Relaxed structures: Cccm SrGa2Te4(010) on P63mc ZnO(0001)B

1 cell of SrGa2Te4(010) on 8 of ZnO(0001)B, with [100] along [11-20]; the film is strained by −3.9% and −4.4% in the plane and +3.0% along its normal. The learned potential PET-MAD placed the film on the substrate, for up to three pairs of terminations. DFT then relaxed up to 6 Å on each side of the interface, with the rest of the substrate held and the rest of the film rigid, and the same atoms of each slab alone.

The interface (16 Ga, 72 O, 8 Sr, 32 Te and 72 Zn atoms), relaxed in r2SCAN+rVV10:
200
Lattice="6.4641 0 0 0 11.1961 0 0 0 60.48" pbc="T T F"
Zn 3.262 1.895 7.032
Zn 6.437 1.898 7.038
Zn 4.85 4.635 7.037
Zn 0.03 7.493 7.032
Zn 3.205 7.496 7.038
Zn 1.618 10.233 7.037
O 1.617 0.942 7.292
O 4.85 0.963 7.305
O 3.241 3.739 7.305
O 6.46 3.741 7.309
O 4.849 6.54 7.292
O 1.618 6.561 7.305
O 0.009 9.336 7.305
O 3.228 9.339 7.309
Zn 4.848 0.887 9.239
Zn 0.043 3.761 9.246
Zn 3.189 3.76 9.243
Zn 1.616 6.485 9.239
Zn 3.275 9.359 9.246
Zn 6.421 9.358 9.243
Zn 1.617 0.937 9.376
Zn 4.849 6.535 9.376
O 3.239 1.874 9.919
O 6.459 1.873 9.919
O 4.848 4.663 9.919
O 0.007 7.472 9.919
O 3.227 7.471 9.919
O 1.615 10.261 9.919
O 1.617 4.67 9.957
O 4.849 10.268 9.957
Zn 0 1.866 11.894
Zn 3.232 1.866 11.894
Zn 1.616 4.665 11.894
Zn 4.848 4.665 11.894
Zn 0 7.464 11.894
Zn 3.232 7.464 11.894
Zn 1.616 10.263 11.894
Zn 4.848 10.263 11.894
O 1.616 0.933 12.519
O 4.848 0.933 12.519
O 0 3.732 12.519
O 3.232 3.732 12.519
O 1.616 6.531 12.519
O 4.848 6.531 12.519
O 0 9.33 12.519
O 3.232 9.33 12.519
Zn 1.616 0.933 14.495
Zn 4.848 0.933 14.495
Zn 0 3.732 14.495
Zn 3.232 3.732 14.495
Zn 1.616 6.531 14.495
Zn 4.848 6.531 14.495
Zn 0 9.33 14.495
Zn 3.232 9.33 14.495
O 0 1.866 15.12
O 3.232 1.866 15.12
O 1.616 4.665 15.12
O 4.848 4.665 15.12
O 0 7.464 15.12
O 3.232 7.464 15.12
O 1.616 10.263 15.12
O 4.848 10.263 15.12
Zn 0 1.866 17.096
Zn 3.232 1.866 17.096
Zn 1.616 4.665 17.096
Zn 4.848 4.665 17.096
Zn 0 7.464 17.096
Zn 3.232 7.464 17.096
Zn 1.616 10.263 17.096
Zn 4.848 10.263 17.096
O 1.616 0.933 17.721
O 4.848 0.933 17.721
O 0 3.732 17.721
O 3.232 3.732 17.721
O 1.616 6.531 17.721
O 4.848 6.531 17.721
O 0 9.33 17.721
O 3.232 9.33 17.721
Zn 1.616 0.933 19.697
Zn 4.848 0.933 19.697
Zn 0 3.732 19.697
Zn 3.232 3.732 19.697
Zn 1.616 6.531 19.697
Zn 4.848 6.531 19.697
Zn 0 9.33 19.697
Zn 3.232 9.33 19.697
O 0 1.866 20.322
O 3.232 1.866 20.322
O 1.616 4.665 20.322
O 4.848 4.665 20.322
O 0 7.464 20.322
O 3.232 7.464 20.322
O 1.616 10.263 20.322
O 4.848 10.263 20.322
Zn 0 1.866 22.298
Zn 3.232 1.866 22.298
Zn 1.616 4.665 22.298
Zn 4.848 4.665 22.298
Zn 0 7.464 22.298
Zn 3.232 7.464 22.298
Zn 1.616 10.263 22.298
Zn 4.848 10.263 22.298
O 1.616 0.933 22.923
O 4.848 0.933 22.923
O 0 3.732 22.923
O 3.232 3.732 22.923
O 1.616 6.531 22.923
O 4.848 6.531 22.923
O 0 9.33 22.923
O 3.232 9.33 22.923
Zn 3.222 9.354 24.85
Zn 1.628 0.934 24.877
Zn 4.826 0.918 24.874
Zn 3.242 3.731 24.931
Zn 6.439 3.782 24.89
Zn 1.548 6.546 24.874
Zn 4.91 6.478 24.899
Zn 0.015 9.305 24.905
O 3.24 7.452 25.323
O 6.46 1.875 25.426
O 1.612 4.684 25.502
O 4.846 10.247 25.474
O 3.226 1.836 25.585
O 6.451 7.477 25.637
O 1.629 10.281 25.561
O 4.839 4.649 25.655
Zn 3.276 7.409 27.204
Zn 6.365 1.976 27.325
Zn 4.767 10.134 27.418
Zn 1.611 4.849 27.461
Zn 1.724 10.121 27.506
Zn 3.329 1.782 27.553
Zn 4.824 4.653 27.731
Zn 6.451 7.495 27.708
O 4.938 0.835 28.063
O 3.109 3.637 28.107
O 0.093 3.725 28.15
O 1.706 6.656 28.139
O 3.257 9.185 28.136
O 0.026 9.491 28.149
O 4.778 6.567 28.197
O 1.414 1.075 28.469
Zn 6.338 0.042 29.293
Zn 1.585 2.903 29.321
Sr 3.271 7.424 29.997
Te 1.99 4.567 31.206
Te 5.214 9.905 31.179
Te 1.904 0.932 33.039
Te 5.232 2.371 33.097
Ga 0.325 4.432 33.225
Te 5.178 6.461 33.154
Te 2.039 8.06 33.211
Ga 0.368 10.044 33.228
Ga 3.633 4.364 33.297
Ga 3.562 10.197 33.288
Te 1.971 4.451 35.303
Te 5.199 10.068 35.308
Sr 0.351 1.659 36.142
Sr 0.345 7.256 36.144
Te 5.217 4.457 37.063
Te 1.943 10.055 37.062
Te 5.197 0.897 39.149
Ga 3.586 4.457 39.104
Ga 3.573 10.055 39.104
Te 1.963 2.417 39.153
Ga 0.342 4.459 39.197
Te 1.965 6.498 39.15
Te 5.196 8.015 39.154
Ga 0.355 10.054 39.196
Te 5.175 4.458 41.239
Te 1.985 10.056 41.238
Sr 3.583 1.659 42.16
Sr 3.577 7.256 42.161
Te 1.985 4.457 43.081
Te 5.175 10.055 43.08
Ga 0.354 4.457 45.122
Ga 0.341 10.055 45.122
Te 1.965 0.897 45.167
Te 5.195 2.417 45.171
Ga 3.574 4.459 45.215
Te 5.197 6.498 45.168
Te 1.963 8.015 45.171
Ga 3.587 10.054 45.214
Te 1.943 4.458 47.256
Te 5.217 10.056 47.256
Sr 0.351 1.659 48.178
Sr 0.345 7.256 48.179
Te 5.167 4.453 49.077
Te 1.994 10.057 49.083
Te 5.28 0.821 51.038
Te 1.879 2.494 51.037
Ga 3.538 4.548 51.116
Ga 3.623 9.96 51.121
Ga 0.243 4.544 51.239
Te 1.906 6.526 51.202
Te 5.255 7.979 51.208
Ga 0.451 9.968 51.242
Te 5.064 4.533 53.313
Te 2.097 9.976 53.314
Sr 3.578 1.66 53.501

The strained slab of Cccm SrGa2Te4(010) alone (16 Ga, 8 Sr and 32 Te atoms), relaxed in r2SCAN+rVV10:
56
Lattice="6.4641 0 0 0 11.1961 0 0 0 35.84" pbc="T T F"
Sr 3.582 7.258 6.519
Te 2.091 4.388 6.747
Te 5.08 10.122 6.748
Ga 0.442 4.385 8.807
Ga 0.264 10.127 8.81
Te 1.914 0.923 8.852
Te 5.257 2.393 8.852
Ga 3.614 4.361 8.941
Ga 3.557 10.15 8.943
Te 5.258 6.419 9.026
Te 1.912 8.093 9.031
Te 1.981 4.457 10.972
Te 5.189 10.056 10.973
Sr 0.355 1.659 11.903
Sr 0.349 7.255 11.904
Te 5.221 4.457 12.823
Te 1.947 10.054 12.823
Te 5.201 0.897 14.91
Te 1.967 2.417 14.914
Ga 3.59 4.456 14.865
Te 1.969 6.497 14.911
Te 5.2 8.014 14.914
Ga 3.577 10.055 14.865
Ga 0.346 4.458 14.958
Ga 0.359 10.054 14.957
Te 5.179 4.458 16.999
Te 1.989 10.056 16.999
Sr 3.587 1.659 17.921
Sr 3.581 7.255 17.922
Te 1.989 4.457 18.841
Te 5.179 10.054 18.84
Te 1.969 0.897 20.928
Te 5.199 2.417 20.932
Ga 0.358 4.456 20.882
Te 5.201 6.497 20.929
Te 1.968 8.014 20.932
Ga 0.345 10.055 20.882
Ga 3.578 4.458 20.976
Ga 3.591 10.054 20.975
Te 1.947 4.458 23.017
Te 5.221 10.056 23.017
Sr 0.355 1.659 23.938
Sr 0.349 7.255 23.94
Te 5.171 4.452 24.838
Te 1.998 10.057 24.843
Te 5.284 0.82 26.799
Te 1.884 2.493 26.798
Ga 3.543 4.547 26.877
Ga 3.627 9.96 26.882
Ga 0.247 4.544 27
Te 1.911 6.526 26.962
Te 5.26 7.978 26.969
Ga 0.455 9.967 27.003
Te 5.069 4.533 29.073
Te 2.101 9.975 29.075
Sr 3.582 1.659 29.262

The interface (16 Ga, 72 O, 8 Sr, 32 Te and 72 Zn atoms), relaxed in r2SCAN+rVV10:
200
Lattice="6.4641 0 0 0 11.1961 0 0 0 60.48" pbc="T T F"
O 0.003 0.006 6.903
O 3.235 5.604 6.903
Zn 1.461 0.849 7.93
Zn 5.008 0.848 7.928
Zn 3.236 3.92 7.926
Zn 1.776 6.446 7.928
Zn 4.693 6.447 7.93
Zn 0.004 9.518 7.926
O 3.234 1.876 8.361
O 0.002 7.474 8.361
Zn 0.002 3.741 8.565
Zn 3.234 9.339 8.565
O 0 1.903 8.822
O 1.592 4.659 8.824
O 4.874 4.66 8.826
O 3.232 7.501 8.822
O 1.642 10.258 8.826
O 4.824 10.257 8.824
Zn 3.234 1.869 10.441
Zn 0.002 7.467 10.441
Zn 0.002 1.839 10.771
Zn 1.644 4.684 10.773
Zn 4.822 4.685 10.776
Zn 3.234 7.437 10.771
Zn 1.59 10.283 10.776
Zn 4.876 10.282 10.773
O 1.668 0.968 11.307
O 4.8 0.967 11.306
O 0.001 3.735 11.343
O 3.234 3.676 11.306
O 1.568 6.565 11.306
O 4.9 6.566 11.307
O 0.002 9.275 11.306
O 3.233 9.333 11.343
Zn 1.616 0.933 13.286
Zn 4.848 0.933 13.286
Zn 0 3.732 13.286
Zn 3.232 3.732 13.286
Zn 1.616 6.531 13.286
Zn 4.848 6.531 13.286
Zn 0 9.33 13.286
Zn 3.232 9.33 13.286
O 0 1.866 13.912
O 3.232 1.866 13.912
O 1.616 4.665 13.912
O 4.848 4.665 13.912
O 0 7.464 13.912
O 3.232 7.464 13.912
O 1.616 10.263 13.912
O 4.848 10.263 13.912
Zn 0 1.866 15.887
Zn 3.232 1.866 15.887
Zn 1.616 4.665 15.887
Zn 4.848 4.665 15.887
Zn 0 7.464 15.887
Zn 3.232 7.464 15.887
Zn 1.616 10.263 15.887
Zn 4.848 10.263 15.887
O 1.616 0.933 16.512
O 4.848 0.933 16.512
O 0 3.732 16.512
O 3.232 3.732 16.512
O 1.616 6.531 16.512
O 4.848 6.531 16.512
O 0 9.33 16.512
O 3.232 9.33 16.512
Zn 1.616 0.933 18.488
Zn 4.848 0.933 18.488
Zn 0 3.732 18.488
Zn 3.232 3.732 18.488
Zn 1.616 6.531 18.488
Zn 4.848 6.531 18.488
Zn 0 9.33 18.488
Zn 3.232 9.33 18.488
O 0 1.866 19.114
O 3.232 1.866 19.114
O 1.616 4.665 19.114
O 4.848 4.665 19.114
O 0 7.464 19.114
O 3.232 7.464 19.114
O 1.616 10.263 19.114
O 4.848 10.263 19.114
Zn 0 1.866 21.089
Zn 3.232 1.866 21.089
Zn 1.616 4.665 21.089
Zn 4.848 4.665 21.089
Zn 0 7.464 21.089
Zn 3.232 7.464 21.089
Zn 1.616 10.263 21.089
Zn 4.848 10.263 21.089
O 1.616 0.933 21.714
O 4.848 0.933 21.714
O 0 3.732 21.714
O 3.232 3.732 21.714
O 1.616 6.531 21.714
O 4.848 6.531 21.714
O 0 9.33 21.714
O 3.232 9.33 21.714
Zn 1.616 0.933 23.69
Zn 4.848 0.933 23.69
Zn 0 3.732 23.69
Zn 3.232 3.732 23.69
Zn 1.616 6.531 23.69
Zn 4.848 6.531 23.69
Zn 0 9.33 23.69
Zn 3.232 9.33 23.69
O 0 1.866 24.315
O 3.232 1.866 24.315
O 1.616 4.665 24.315
O 4.848 4.665 24.315
O 0 7.464 24.315
O 3.232 7.464 24.315
O 1.616 10.263 24.315
O 4.848 10.263 24.315
Zn 1.621 10.152 26.237
Zn 3.297 1.899 26.252
Zn 6.408 1.893 26.251
Zn 1.615 4.684 26.279
Zn 4.845 4.702 26.296
Zn 3.242 7.455 26.329
Zn 6.451 7.456 26.325
Zn 4.847 10.238 26.291
O 1.621 0.912 26.523
O 0.011 3.74 26.93
O 3.217 3.741 26.941
O 4.848 6.533 26.916
O 4.851 0.9 26.959
O 1.613 6.517 26.962
O 3.241 9.348 27.012
O 6.459 9.351 27.002
Zn 1.633 0.8 28.365
Zn 4.862 1.042 28.94
Zn 3.366 3.637 28.898
Zn 6.316 3.628 28.881
Zn 4.85 6.506 28.997
Zn 1.608 6.675 28.962
Zn 0.174 9.238 28.987
Zn 3.076 9.226 29.007
O 0.125 1.766 29.247
O 3.136 1.765 29.259
O 3.249 7.432 29.442
O 6.439 7.455 29.45
O 4.848 4.629 29.47
O 1.624 10.409 29.49
Te 1.575 4.63 30.945
Sr 1.626 1.274 31.029
Te 4.83 10.319 31.089
Te 1.715 7.962 32.819
Ga 3.304 4.499 32.997
Te 4.851 2.414 33.099
Te 4.882 6.535 33.078
Ga 6.428 4.483 33.172
Ga 6.461 9.793 33.196
Ga 3.182 10 33.317
Te 1.434 0.674 33.997
Te 1.723 4.412 35.124
Te 4.912 9.85 35.289
Sr 3.434 1.5 36.289
Sr 3.44 7.099 36.288
Te 5.032 4.298 37.208
Te 1.842 9.897 37.208
Ga 0.198 4.299 39.249
Ga 0.211 9.897 39.249
Te 5.054 0.742 39.296
Te 1.82 2.259 39.299
Ga 3.443 4.298 39.342
Te 1.822 6.338 39.295
Te 5.052 7.857 39.299
Ga 3.43 9.899 39.343
Te 5.074 4.3 41.384
Te 1.8 9.899 41.384
Sr 0.202 1.5 42.307
Sr 0.208 7.099 42.305
Te 1.799 4.298 43.225
Te 5.074 9.897 43.226
Te 1.822 0.742 45.314
Te 5.052 2.259 45.317
Ga 3.43 4.299 45.267
Te 5.054 6.338 45.313
Te 1.82 7.857 45.317
Ga 3.443 9.897 45.267
Ga 0.211 4.298 45.36
Ga 0.199 9.899 45.361
Te 1.842 4.3 47.401
Te 5.032 9.899 47.402
Sr 3.434 1.5 48.325
Sr 3.44 7.099 48.323
Te 5.083 4.301 49.228
Te 1.792 9.893 49.223
Te 1.905 6.261 51.184
Te 4.968 7.933 51.183
Te 4.995 0.77 51.347
Ga 0.248 4.204 51.267
Ga 0.163 9.988 51.262
Te 1.88 2.223 51.354
Ga 3.54 4.212 51.388
Ga 3.332 9.984 51.385
Te 5.185 4.22 53.46
Te 1.689 9.973 53.458
Sr 0.202 7.1 53.647
